Relaxed structures: Fm-3m CoSi2(111) on Fm-3m DyH2(111)

1 cell of CoSi2(111) on 1 of DyH2(111), with [01-1] along [10-1]; the film is strained by −2.6% and −2.6% in the plane and +2.3% along its normal. The learned potential PET-MAD placed the film on the substrate, for up to three pairs of terminations. DFT then relaxed up to 6 Å on each side of the interface, with the rest of the substrate held and the rest of the film rigid, and the same atoms of each slab alone.

The interface (4 Co, 4 Dy, 8 H and 8 Si atoms), relaxed in r2SCAN+rVV10:
24
Lattice="3.6545 0 0 -1.8273 3.1649 0 0 0 35.84" pbc="T T F"
H -0.006 2.114 6.708
Dy 1.82 3.162 7.639
H 1.816 1.052 8.319
H 1.819 3.164 9.828
Dy 1.821 1.052 10.607
H -0.008 2.109 11.355
H 1.829 1.063 12.812
Dy 0.001 2.119 13.575
H 0.006 0.012 14.232
H 1.842 1.076 15.3
H 0.017 2.128 15.813
Dy 0.019 0.018 16.458
Si 1.843 1.079 18.465
Co 0.018 2.134 19.007
Si 0.021 0.023 19.913
Si 0.031 2.13 21.375
Co 0.034 0.019 22.168
Si 1.86 1.075 23.026
Si 0.035 0.019 24.494
Co 1.861 1.072 25.322
Si 0.034 2.129 26.148
Si 1.862 1.075 27.619
Co 0.036 2.129 28.464
Si 0.033 0.019 29.126

The slab of Fm-3m DyH2(111) alone (4 Dy and 8 H atoms), relaxed in r2SCAN+rVV10:
12
Lattice="3.6545 0 0 -1.8273 3.1649 0 0 0 24" pbc="T T F"
H -0.006 2.114 6.619
Dy 1.82 3.162 7.551
H 1.816 1.052 8.23
H 1.819 3.164 9.739
Dy 1.821 1.052 10.518
H -0.008 2.109 11.266
H 1.812 1.059 12.731
Dy -0.013 2.113 13.498
H 3.64 0.004 14.236
H -0.017 2.117 15.762
Dy 3.636 0.008 16.381
H 1.81 1.062 17.327

The strained slab of Fm-3m CoSi2(111) alone (4 Co and 8 Si atoms), relaxed in r2SCAN+rVV10:
12
Lattice="3.6545 0 0 -1.8273 3.1649 0 0 0 24" pbc="T T F"
Si 1.896 1.067 6.553
Co 0.075 2.118 7.289
Si 0.073 0.01 8.121
Si 0.06 2.127 9.594
Co 0.066 0.014 10.434
Si 1.9 1.065 11.247
Si 0.035 0.032 12.734
Co 1.861 1.085 13.563
Si 0.035 2.142 14.388
Si 1.863 1.088 15.859
Co 0.036 2.142 16.704
Si 0.034 0.032 17.366
